Relaxed structures from a DFT study of these cases:
- the reaction Si(CH3COO)2* + CH3COOH(g) → Si(CH3COO)3* + H* (on O) at a top Si atom (originally bonded to 4 O) on amorphous SiO2 with 1.4 free OH per nm²
- a top Si atom (originally bonded to 4 O) carrying 2 CH3COO (the surface has 2 H on its O atoms) on amorphous SiO2 with 1.4 free OH per nm²
- a top Si atom (originally bonded to 4 O) carrying 3 CH3COO (the surface has 3 H on its O atoms) on amorphous SiO2 with 1.4 free OH per nm²

They can include metastable forms and reference structures, such as a clean host or a free molecule. Learned potentials proposed many of the starting structures, and made any amorphous part.

A slab (C6H20O64Si29), relaxed in r2SCAN+rVV10 with the first 34 atoms held:
119
Lattice="12.0481 0 0 -0.1842 12.0409 0 0 0 30" pbc="T T F"
H 6.495 8.504 6
H 1.397 2.37 6.221
H 5.891 4.253 6.189
H 11.44 11.547 6.235
O 0.269 11.591 6.618
O 0.771 2.226 6.933
O 8.161 3.645 7.092
H 10.633 4.226 7.212
Si 6.606 3.958 7.436
Si 6.571 8.685 7.449
Si 0.771 0.764 7.654
O 7.192 10.182 7.744
H 2.94 4.14 7.884
Si 9.444 3.98 8.027
O 5.941 2.668 8.148
O 7.549 7.546 8.092
O 5.076 8.57 8.086
O 2.237 0.405 8.21
O 6.488 5.182 8.481
O 9.145 0.083 8.704
O 11.695 0.874 8.784
O 9.067 5.368 8.81
O 3.884 10.753 8.875
O 9.703 2.679 8.951
Si 7.654 6.183 8.968
Si 7.948 10.878 9.001
Si 3.326 0.06 9.346
Si 10.2 1.178 9.301
Si 4.285 9.267 9.312
O 8.806 9.659 9.647
O 2.968 8.441 9.835
O 6.863 11.426 10.101
O 5.329 9.28 10.562
O 2.308 11.819 10.685
Si 3.052 4.311 9.346
Si 5.352 2.493 9.62
O 3.033 5.893 9.587
O 4.456 1.162 9.654
O 4.42 3.743 10.005
O 1.846 3.595 10.141
O 6.674 2.514 10.52
O 7.321 6.412 10.539
Si 2.864 7.067 10.651
O 10.38 1.11 10.899
Si 9.081 9.431 11.269
O 11.696 3.332 11.353
O 1.44 7.001 11.379
Si 1.237 3.371 11.622
O 9.044 3.217 11.699
O 4.119 7.104 11.695
O 10.514 10.023 11.672
Si 7.078 11.536 11.715
Si 7.651 2.396 11.766
Si 10.47 2.431 11.843
O 8.967 7.887 11.802
Si 5.02 8.449 11.948
O 8.09 0.852 11.958
Si 7.635 6.953 12.03
Si 1.924 0.31 12.108
O 7.96 10.249 12.115
O 1.83 1.951 12.192
O 0.271 11.753 12.364
O 11.283 5.99 12.52
H 10.692 6.752 12.525
O 1.498 4.68 12.591
Si 0.827 6.193 12.648
O 6.411 7.899 12.555
O 5.845 11.65 12.766
O 4.182 9.413 12.905
O 6.798 2.814 13.049
Si 11.236 10.716 12.951
O 7.782 5.761 13.131
O 2.715 11.699 13.221
O 10.794 2.029 13.364
H 5.1 5.977 13.731
O -0.103 9.498 13.738
Si 3.397 10.404 13.921
O 10.194 11.553 13.889
O 1.187 7.119 13.95
Si 5.876 11.731 14.429
Si 10.149 1.025 14.464
Si 7.226 2.349 14.548
H 11.796 3.945 14.511
O 5.487 5.53 14.489
Si 7.083 5.32 14.568
Si 0.943 8.612 14.605
H 7.626 10.244 14.586
O 8.631 1.566 14.66
O 2.32 9.473 14.67
O 4.501 11.032 14.927
O 6.118 1.235 14.98
O 7.174 10.98 15.017
O 9.144 8.776 15.056
O 7.33 3.824 15.223
H 1.259 4.53 15.288
C 0.224 4.231 15.442
O 10.336 5.628 15.586
O 7.77 6.268 15.698
O 10.897 1.12 15.89
H 0.234 3.367 16.109
C 11.542 5.323 16.131
O 0.343 8.472 16.089
C 9.408 8.888 16.232
H 10.547 1.79 16.495
Si 9.139 6.287 16.513
H 10.571 10.621 16.49
H 0.318 7.628 16.562
H 8.855 10.842 16.779
C 9.693 10.163 16.942
O 11.95 5.913 17.109
O 9.455 7.802 17.053
O 9.802 3.406 17.336
O 8.997 5.424 17.916
H 9.865 10.003 18.002
C 9.318 4.139 18.167
C 9.021 3.76 19.579
H 9.238 2.709 19.739
H 7.978 3.978 19.809
H 9.63 4.376 20.242

A slab (C6H20O64Si29), relaxed in r2SCAN+rVV10 with the first 34 atoms held:
119
Lattice="12.0481 0 0 -0.1842 12.0409 0 0 0 30" pbc="T T F"
H 6.495 8.504 6
H 1.397 2.37 6.221
H 5.891 4.253 6.189
H 11.44 11.547 6.235
O 0.269 11.591 6.618
O 0.771 2.226 6.933
O 8.161 3.645 7.092
H 10.633 4.226 7.212
Si 6.606 3.958 7.436
Si 6.571 8.685 7.449
Si 0.771 0.764 7.654
O 7.192 10.182 7.744
H 2.94 4.14 7.884
Si 9.444 3.98 8.027
O 5.941 2.668 8.148
O 7.549 7.546 8.092
O 5.076 8.57 8.086
O 2.237 0.405 8.21
O 6.488 5.182 8.481
O 9.145 0.083 8.704
O 11.695 0.874 8.784
O 9.067 5.368 8.81
O 3.884 10.753 8.875
O 9.703 2.679 8.951
Si 7.654 6.183 8.968
Si 7.948 10.878 9.001
Si 3.326 0.06 9.346
Si 10.2 1.178 9.301
Si 4.285 9.267 9.312
O 8.806 9.659 9.647
O 2.968 8.441 9.835
O 6.863 11.426 10.101
O 5.329 9.28 10.562
O 2.308 11.819 10.685
Si 3.071 4.327 9.347
O 3.117 5.914 9.544
Si 5.358 2.486 9.621
O 4.461 1.155 9.656
O 4.423 3.729 10.01
O 1.854 3.679 10.182
O 6.685 2.507 10.515
O 7.315 6.42 10.535
Si 2.882 7.056 10.633
O 10.399 1.113 10.899
O 11.688 3.354 11.336
O 1.441 6.912 11.317
Si 9.096 9.427 11.262
Si 1.222 3.398 11.644
O 9.054 3.219 11.706
O 4.107 7.122 11.701
O 10.548 9.991 11.662
Si 7.1 11.538 11.718
Si 7.661 2.396 11.762
Si 10.482 2.437 11.844
O 8.974 7.884 11.798
O 8.112 0.855 11.946
Si 7.629 6.957 12.024
Si 5.024 8.446 11.951
Si 1.944 0.327 12.108
O 7.992 10.257 12.11
O 1.804 1.959 12.175
H 10.704 6.809 12.405
O 0.332 11.695 12.422
O 11.276 6.048 12.558
Si 0.827 6.197 12.642
O 6.427 7.922 12.554
O 1.454 4.667 12.671
O 5.888 11.661 12.795
O 4.208 9.437 12.909
O 6.809 2.808 13.044
Si 11.235 10.699 12.953
O 7.783 5.754 13.1
O 2.808 11.789 13.196
O 10.829 2.019 13.356
O 11.864 9.478 13.826
O 10.154 11.541 13.835
O 1.256 7.192 13.871
Si 3.45 10.473 13.888
Si 10.166 1.014 14.445
Si 7.253 2.387 14.545
Si 5.919 11.766 14.456
Si 1.002 8.644 14.564
O 2.31 9.597 14.617
O 8.671 1.617 14.664
Si 7.727 5.375 14.7
H 7.544 10.163 14.819
O 4.539 11.058 14.937
O 6.156 1.271 15.002
O 7.216 11.039 15.072
O 7.313 3.869 15.209
O 9.271 5.569 15.17
O 8.564 8.525 15.286
H 6.889 7.276 15.375
O 6.693 6.338 15.486
H 2.175 5.827 15.821
O 10.949 0.988 15.85
H 1.727 4.164 16.142
O 0.594 8.311 16.098
O 11.628 5.628 16.178
C 9.308 8.635 16.243
H 10.527 10.344 16.291
H 10.762 1.723 16.457
Si 10.065 5.991 16.479
C 1.851 5.144 16.607
H 0.774 8.981 16.759
H 8.873 10.644 16.775
O 9.875 7.582 16.853
C 9.691 9.933 16.864
C 0.543 5.605 17.147
O 10.222 3.239 17.291
H 2.59 5.1 17.401
O 9.449 5.26 17.836
H 10.006 9.8 17.895
C 9.614 3.946 18.064
O 0.297 5.91 18.285
C 8.984 3.502 19.339
H 7.929 3.779 19.339
H 9.098 2.43 19.462
H 9.455 4.032 20.168

A slab (C6H20O64Si29), relaxed in r2SCAN+rVV10 with the first 34 atoms held:
119
Lattice="12.0481 0 0 -0.1842 12.0409 0 0 0 30" pbc="T T F"
H 6.495 8.504 6
H 1.397 2.37 6.221
H 5.891 4.253 6.189
H 11.44 11.547 6.235
O 0.269 11.591 6.618
O 0.771 2.226 6.933
O 8.161 3.645 7.092
H 10.633 4.226 7.212
Si 6.606 3.958 7.436
Si 6.571 8.685 7.449
Si 0.771 0.764 7.654
O 7.192 10.182 7.744
H 2.94 4.14 7.884
Si 9.444 3.98 8.027
O 5.941 2.668 8.148
O 7.549 7.546 8.092
O 5.076 8.57 8.086
O 2.237 0.405 8.21
O 6.488 5.182 8.481
O 9.145 0.083 8.704
O 11.695 0.874 8.784
O 9.067 5.368 8.81
O 3.884 10.753 8.875
O 9.703 2.679 8.951
Si 7.654 6.183 8.968
Si 7.948 10.878 9.001
Si 3.326 0.06 9.346
Si 10.2 1.178 9.301
Si 4.285 9.267 9.312
O 8.806 9.659 9.647
O 2.968 8.441 9.835
O 6.863 11.426 10.101
O 5.329 9.28 10.562
O 2.308 11.819 10.685
Si 3.068 4.328 9.349
Si 5.358 2.487 9.622
O 3.114 5.914 9.558
O 4.464 1.154 9.656
O 4.422 3.729 10.009
O 1.853 3.676 10.185
O 6.684 2.516 10.519
O 7.324 6.413 10.537
Si 2.88 7.061 10.643
O 10.404 1.113 10.898
O 11.687 3.358 11.344
O 1.44 6.917 11.331
Si 9.092 9.429 11.264
Si 1.222 3.399 11.648
O 9.06 3.219 11.718
O 4.102 7.133 11.713
O 10.543 9.989 11.666
Si 7.095 11.552 11.712
Si 7.663 2.4 11.765
Si 10.487 2.433 11.848
O 8.968 7.89 11.814
O 8.122 0.859 11.933
Si 7.625 6.95 12.026
Si 5.027 8.453 11.957
Si 1.946 0.323 12.112
O 7.986 10.266 12.12
O 1.796 1.955 12.178
H 10.72 6.811 12.4
O 0.34 11.677 12.43
O 6.434 7.926 12.543
O 11.283 6.049 12.579
O 1.458 4.666 12.677
Si 0.837 6.201 12.662
O 5.881 11.698 12.78
O 4.243 9.464 12.914
Si 11.247 10.678 12.962
O 6.811 2.796 13.053
O 7.781 5.75 13.107
O 2.815 11.796 13.195
O 10.844 2 13.356
O 11.853 9.444 13.829
O 10.159 11.519 13.841
O 1.264 7.185 13.895
Si 3.454 10.479 13.893
Si 10.181 0.996 14.446
H 7.581 10.315 14.403
Si 5.911 11.787 14.443
Si 7.281 2.387 14.549
Si 1.007 8.645 14.598
O 2.32 9.583 14.585
O 8.684 1.593 14.653
Si 7.662 5.416 14.715
O 4.535 11.091 14.938
O 6.181 1.276 15.025
O 7.212 10.985 14.987
O 7.383 3.871 15.199
O 9.144 5.794 15.276
O 6.511 6.325 15.377
H 1.571 4.001 15.631
H 2.168 5.643 15.774
O 10.953 0.976 15.856
H 6.808 7.031 15.967
O 11.583 5.506 16.129
O 0.693 8.456 16.163
H 10.208 10.153 16.204
C 1.783 4.797 16.347
H 10.725 1.691 16.47
Si 10.073 5.968 16.547
H 11.877 8.145 16.46
O 10.221 7.581 16.922
O 8.039 8.097 16.937
C 0.53 5.214 17.03
C 9.183 8.471 16.985
H 2.516 4.476 17.08
C 9.65 9.877 17.103
O 10.047 3.21 17.234
H 8.799 10.541 17.213
O 9.462 5.252 17.906
H 10.345 9.972 17.938
C 9.615 3.927 18.107
O 0.344 5.304 18.214
C 9.216 3.502 19.475
H 9.281 2.423 19.569
H 8.205 3.85 19.689
H 9.882 3.986 20.192

A slab (C6H20O64Si29), relaxed in r2SCAN+rVV10 with the first 34 atoms held:
119
Lattice="12.0481 0 0 -0.1842 12.0409 0 0 0 30" pbc="T T F"
H 6.495 8.504 6
H 1.397 2.37 6.221
H 5.891 4.253 6.189
H 11.44 11.547 6.235
O 0.269 11.591 6.618
O 0.771 2.226 6.933
O 8.161 3.645 7.092
H 10.633 4.226 7.212
Si 6.606 3.958 7.436
Si 6.571 8.685 7.449
Si 0.771 0.764 7.654
O 7.192 10.182 7.744
H 2.94 4.14 7.884
Si 9.444 3.98 8.027
O 5.941 2.668 8.148
O 7.549 7.546 8.092
O 5.076 8.57 8.086
O 2.237 0.405 8.21
O 6.488 5.182 8.481
O 9.145 0.083 8.704
O 11.695 0.874 8.784
O 9.067 5.368 8.81
O 3.884 10.753 8.875
O 9.703 2.679 8.951
Si 7.654 6.183 8.968
Si 7.948 10.878 9.001
Si 3.326 0.06 9.346
Si 10.2 1.178 9.301
Si 4.285 9.267 9.312
O 8.806 9.659 9.647
O 2.968 8.441 9.835
O 6.863 11.426 10.101
O 5.329 9.28 10.562
O 2.308 11.819 10.685
Si 2.975 4.301 9.344
O 2.879 5.885 9.559
O 4.461 1.178 9.662
Si 5.346 2.535 9.664
O 4.371 3.776 9.971
O 1.798 3.527 10.151
O 7.258 6.501 10.489
Si 2.787 7.052 10.649
O 6.505 2.654 10.811
O 10.362 1.104 10.898
Si 9.226 9.467 11.222
O 1.374 6.873 11.444
O 11.701 3.339 11.548
O 4.105 7.052 11.616
O 10.73 9.905 11.59
O 9.034 3.197 11.743
Si 1.269 3.331 11.674
O 8.971 7.962 11.75
Si 7.127 11.509 11.698
Si 10.447 2.387 11.899
Si 7.61 7.097 11.932
Si 4.958 8.416 11.913
O 7.943 0.896 12.04
Si 7.601 2.471 11.992
O 8.225 10.397 12.095
Si 2.041 0.274 12.156
O 1.816 1.891 12.233
O 6.393 7.999 12.528
O 0.516 11.513 12.547
O 1.761 4.591 12.619
O 5.901 11.31 12.723
O 3.986 9.322 12.806
O 7.84 5.879 12.947
Si 1.103 6.106 12.878
Si 11.429 10.452 12.957
O 3.01 11.839 13.19
O 10.726 1.786 13.351
O 7.146 2.83 13.516
O 11.682 5.785 13.466
O -0.088 9.151 13.776
O 1.761 7.195 13.916
Si 3.451 10.422 13.858
O 10.34 11.238 13.883
H 7.932 10.258 14.216
Si 6.001 11.317 14.375
Si 10.318 0.709 14.472
Si 8.279 5.677 14.473
O 9.605 4.79 14.557
Si 1.19 8.553 14.623
O 2.222 9.781 14.629
O 8.767 1.01 14.805
Si 7.408 1.872 14.829
H 2.685 3.089 14.763
O 6.209 0.801 14.896
O 11.965 3.621 14.933
O 7.246 10.418 14.874
O 4.623 10.703 14.924
Si 11.143 5.236 14.992
O 8.672 7.262 15.004
C 0.99 4.083 15.463
O 7.095 5.309 15.472
O 10.829 6.959 15.472
C 9.784 7.648 15.53
H 9.967 9.738 15.487
C 2.169 3.235 15.716
O 0.916 5.325 15.715
O 11.218 0.806 15.804
H 7.059 4.38 15.793
H 1.848 2.254 16.065
O 7.373 2.796 16.164
O 0.937 8.322 16.202
C 9.792 8.95 16.224
H 10.977 1.586 16.333
H 2.848 3.714 16.417
H 0.739 7.422 16.467
H 8.241 2.794 16.63
H 8.818 9.138 16.669
O 10.773 5.02 16.785
H 10.609 8.99 16.938
O 9.9 2.965 16.989
C 10.137 4.098 17.426
H 8.675 5.018 18.637
C 9.639 4.521 18.779
H 10.314 5.238 19.24
H 9.486 3.655 19.419
